Relaxed structures: P63/mmc BaAgP(0001) on P63/mmc MoSe2(0001)

4 cells of BaAgP(0001) on 7 of MoSe2(0001), with [11-20] along [5-4-10]; the film is strained by −2.3% and −2.3% in the plane and +2.1% along its normal. The learned potential PET-MAD placed the film on the substrate, for up to three pairs of terminations. DFT then relaxed up to 6 Å on each side of the interface, with the rest of the substrate held and the rest of the film rigid, and the same atoms of each slab alone.

The strained slab of P63/mmc BaAgP(0001) alone (20 Ag, 20 Ba and 20 P atoms), relaxed in r2SCAN+rVV10:
60
Lattice="-1.655 8.5995 0 -6.6199 -5.733 0 0 0 35.84" pbc="T T F"
Ba -5.302 -4.444 6.961
Ba -6.13 -0.145 6.961
P -7.087 -2.559 8.652
Ag -1.421 0.76 8.666
P -7.915 1.741 8.652
Ag -2.249 5.06 8.666
Ag -4.51 -2.06 8.94
Ag -5.337 2.24 8.94
P -3.814 0.304 9.117
P -4.641 4.603 9.117
Ba -5.481 -4.472 11.137
Ba -2.069 -1.59 11.104
Ba -6.309 -0.172 11.137
Ba -2.896 2.71 11.104
Ag -7.088 -2.55 13.394
P -4.605 -2.073 13.394
Ag -3.778 0.316 13.394
P -1.295 0.794 13.394
Ag -7.915 1.75 13.394
P -5.433 2.227 13.394
Ag -4.605 4.616 13.394
P -2.123 5.094 13.394
Ba -5.433 -4.461 15.657
Ba -2.123 -1.595 15.657
Ba -6.261 -0.162 15.657
Ba -2.95 2.705 15.657
P -7.088 -2.55 17.921
Ag -4.605 -2.073 17.921
P -3.778 0.316 17.921
Ag -1.295 0.794 17.921
P -7.915 1.75 17.921
Ag -5.433 2.227 17.921
P -4.605 4.616 17.921
Ag -2.123 5.094 17.921
Ba -5.433 -4.461 20.185
Ba -2.123 -1.595 20.185
Ba -6.261 -0.162 20.185
Ba -2.95 2.705 20.185
Ag -7.088 -2.55 22.448
P -4.605 -2.073 22.448
Ag -3.778 0.316 22.448
P -1.295 0.794 22.448
Ag -7.915 1.75 22.448
P -5.433 2.227 22.448
Ag -4.605 4.616 22.448
P -2.123 5.094 22.448
Ba -5.383 -4.455 24.716
Ba -2.172 -1.608 24.702
Ba -6.21 -0.155 24.716
Ba -2.999 2.692 24.702
P -7.12 -2.559 26.718
P -7.948 1.74 26.718
Ag -1.194 0.81 26.896
Ag -2.022 5.11 26.896
P -3.778 0.31 27.141
P -4.605 4.61 27.141
Ag -4.738 -2.105 27.174
Ag -5.565 2.195 27.174
Ba -2.011 -1.577 28.866
Ba -2.839 2.723 28.866
